Relaxed structures from a DFT study of the aqueous equilibrium [TiF4(H2O)2] + F⁻ ⇌ [TiF5(H2O)]⁻ + H2O

They can include metastable forms and fragments. Learned potentials proposed many of the starting structures.

A dissolved species (5 F, 2 H, 1 O and 1 Ti atoms, charge -1, singlet), relaxed in B3LYP-D4 in a continuum of water:
9
pbc="F F F"
Ti -0.273 -0.3 0.613
F 1.278 0.482 1.277
F -0.771 -0.955 2.23
F -1.125 1.343 0.701
F 0.728 -1.741 0.02
F -1.754 -0.994 -0.272
O 0.337 0.514 -1.387
H 1.172 0.17 -1.744
H 0.407 1.482 -1.437

A dissolved species (5 F and 1 Ti atoms, charge -1, singlet), relaxed in B3LYP-D4 in a continuum of water:
6
pbc="F F F"
Ti 0 0 -0.001
F 1.242 0.717 -1.176
F -0.483 1.668 0.499
F -0.84 -0.813 -1.379
F 1.321 -0.863 0.877
F -1.242 -0.71 1.178

A dissolved species (5 F, 2 H, 1 O and 1 Ti atoms, charge -1, singlet), relaxed in B3LYP-D4 in a continuum of water:
9
pbc="F F F"
Ti 0.285 0.566 -0.372
F -0.845 1.785 0.458
F 1.076 1.801 -1.438
F 1.435 0.676 1.075
F 1.288 -0.849 -1.041
F -1.108 0.095 -1.504
O -0.705 -0.967 0.938
H -0.103 -1.561 1.418
H -1.323 -1.548 0.465

A dissolved species (5 F, 2 H, 1 O and 1 Ti atoms, charge -1, singlet), relaxed in B3LYP-D4 in a continuum of water:
9
pbc="F F F"
Ti 0.176 -0.69 -0.177
F -0.387 -1.34 1.471
F 0.662 0.197 -1.737
F -1.578 -0.738 -0.773
F 0.71 -2.314 -0.783
F 1.771 -0.16 0.606
O -0.48 1.313 0.591
H 0.242 1.939 0.767
H -1.115 1.793 0.034

A dissolved species with 12 outer waters (5 F, 26 H, 13 O and 1 Ti atoms, charge -1, singlet), relaxed in B3LYP-D4 in a continuum of water:
45
pbc="F F F"
Ti -1.532 -1.336 0.412
F -0.06 -2.266 1.07
F -2.726 -2.62 0.879
F -1.695 -0.445 2.064
F -1.251 -2.09 -1.288
F -2.826 -0.198 -0.285
O -0.159 0.139 -0.195
H 0.808 -0.058 -0.319
H -0.255 1.104 0.033
O 2.217 0.81 3.481
H 1.329 1.213 3.291
H 2.861 1.452 3.146
O 0.929 -1.138 -4.594
H 1.497 -0.353 -4.627
H 1.185 -1.606 -3.758
O -2.901 2.508 -0.854
H -3.012 1.572 -0.592
H -2.605 2.447 -1.796
O 2.417 -1.476 2.02
H 1.508 -1.795 1.849
H 2.318 -0.657 2.572
O 2.419 -0.521 -0.501
H 2.602 -0.843 0.42
H 3.077 0.163 -0.696
O -1.993 2.169 -3.429
H -1.818 1.194 -3.487
H -1.122 2.584 -3.521
O -0.286 1.765 2.993
H -0.771 0.938 2.807
H -0.329 2.239 2.134
O 1.38 -2.436 -2.226
H 1.846 -1.794 -1.646
H 0.463 -2.425 -1.893
O 4.026 -3.332 3.284
H 3.459 -2.67 2.821
H 4.884 -3.273 2.837
O -0.539 2.726 0.398
H 0.039 3.353 -0.062
H -1.429 2.784 -0.049
O -1.597 -0.52 -3.63
H -0.713 -0.701 -4.031
H -1.572 -1 -2.781
O -3.753 1.436 2.532
H -3.071 0.767 2.334
H -3.25 2.186 2.882

A dissolved species with 12 outer waters (5 F, 26 H, 13 O and 1 Ti atoms, charge -1, singlet), relaxed in B3LYP-D4 in a continuum of water:
45
pbc="F F F"
Ti -0.105 -0.874 1.956
F 1.658 -0.612 2.503
F -0.518 -1.734 3.529
F -0.569 0.808 2.525
F 0.382 -2.431 1.05
F -1.867 -1.083 1.296
O 0.41 0.069 0.138
H 1.251 -0.316 -0.287
H 0.555 1.056 0.211
O -3.334 0.209 -2.214
H -2.4 0.435 -2.448
H -3.879 0.458 -2.976
O -1.841 3.381 0.77
H -2.203 4.056 0.177
H -2.395 2.57 0.611
O -3.33 1.13 0.419
H -2.835 0.383 0.809
H -3.424 0.883 -0.529
O 1.054 -1.489 -3.273
H 0.49 -0.693 -3.192
H 0.577 -2.155 -2.717
O -2.84 -2.272 -1.032
H -2.563 -1.92 -0.163
H -3.089 -1.469 -1.54
O 2.912 1.784 1.762
H 2.139 2.231 1.356
H 2.549 0.929 2.069
O -0.278 -3.2 -1.56
H 0.084 -2.992 -0.677
H -1.214 -2.893 -1.493
O 2.528 -0.923 -0.988
H 2.196 -1.065 -1.905
H 3.185 -0.188 -1.01
O -0.665 0.628 -2.462
H -0.408 0.423 -1.537
H -0.381 1.545 -2.601
O 4.277 1.154 -0.555
H 4.195 1.926 -1.136
H 3.83 1.421 0.288
O 1.405 -2.894 5.21
H 2.257 -2.619 4.841
H 0.745 -2.478 4.622
O 0.713 2.713 0.283
H -0.221 3.023 0.447
H 0.969 3.084 -0.575
